Relaxed surfaces of InGdO3 (P63/mmc)

Miller indices refer to the conventional cell with roughly a = 3.7 Å, c = 12.1 Å. A slab's termination, or an adsorbate's site, needn't be the most stable one. Unless it was free, the lattice is the bulk crystal's, which may come from another functional.

A (1 1 -2 10) slab (20 Gd, 20 In and 60 O atoms), relaxed in r2SCAN with the first 38 atoms held:
100
Lattice="6.3807 0 0 0 22.1753 0 0 0 25.6363" pbc="T T F"
O 2.127 2.888 10.973
O 1.063 13.976 10.973
In 1.063 9.746 11.28
O 3.19 9.746 11.28
O 0 20.834 11.28
In 2.127 20.834 11.28
O 1.063 5.517 11.587
O 2.127 16.605 11.587
Gd 0 3.438 11.793
Gd 3.19 14.525 11.793
O 5.317 1.358 11.998
O 4.254 12.446 11.998
O 0 8.216 12.305
In 4.254 8.216 12.305
O 3.19 19.304 12.305
In 5.317 19.304 12.305
O 4.254 3.987 12.613
O 5.317 15.075 12.613
Gd 3.19 1.908 12.818
Gd 0 12.995 12.818
O 1.063 10.916 13.024
O 2.127 22.003 13.024
In 1.063 6.686 13.331
O 3.19 6.686 13.331
O 0 17.774 13.331
In 2.127 17.774 13.331
O 1.063 2.457 13.638
O 2.127 13.545 13.638
Gd 0 0.378 13.844
Gd 3.19 11.465 13.844
O 4.254 9.386 14.049
O 5.317 20.473 14.049
O 0 5.156 14.357
In 4.254 5.156 14.357
O 3.19 16.244 14.357
In 5.317 16.244 14.357
O 4.254 0.927 14.664
O 5.317 12.015 14.664
O 3.434 2.694 7.742
O 6.368 13.56 7.808
O 4.955 6.39 7.866
O 4.165 18.67 7.976
In 4.061 4.579 8.133
Gd 3.422 20.686 8.058
In 4.577 13.972 8.479
O 5.4 21.019 8.534
O 4.203 9.881 8.583
Gd 3.35 7.948 8.793
Gd 6.239 18.969 8.892
O 2.318 5.611 8.957
O 1.001 17.035 9.01
O 0.362 1.375 9.072
In 2.262 1.924 9.178
O 3.157 12.723 9.174
In 1.11 12.735 9.291
O 2.053 19.669 9.487
Gd 0.142 6.382 9.583
Gd 3.065 17.553 9.632
O 1.273 8.321 9.685
O 4.267 15.478 9.789
O 3.27 0.017 9.957
O 5.182 4.363 9.982
In 5.469 0.271 10.142
In 4.304 11.102 10.174
O 0.041 11.366 10.375
O 4.388 7.089 10.571
O 5.225 18.08 10.616
Gd 0.05 16.1 10.822
Gd 3.213 5.155 11.042
Gd 0.023 9.748 14.595
Gd 3.241 20.979 14.815
O 2.035 18.999 15.02
O 1.198 7.814 15.065
O 3.232 3.537 15.261
In 1.114 3.801 15.462
In 2.279 14.632 15.494
O 1.991 10.54 15.654
O 0.08 14.886 15.679
O 1.076 21.601 15.847
O 4.463 6.582 15.951
Gd 6.255 19.525 16.004
Gd 3.332 8.521 16.053
O 5.243 17.409 16.15
In 4.3 2.168 16.345
O 6.347 2.181 16.463
In 5.453 12.979 16.458
O 3.552 13.527 16.564
O 4.192 20.043 16.627
O 5.508 9.292 16.68
Gd 3.049 18.109 16.744
Gd 0.16 6.955 16.844
O 1.013 5.022 17.053
O 2.21 16.059 17.102
In 1.386 0.931 17.158
In 0.871 10.324 17.503
Gd 0.232 16.392 17.579
O 0.975 18.408 17.66
O 3.177 1.343 17.828
O 1.764 8.513 17.77
O 0.243 12.209 17.895
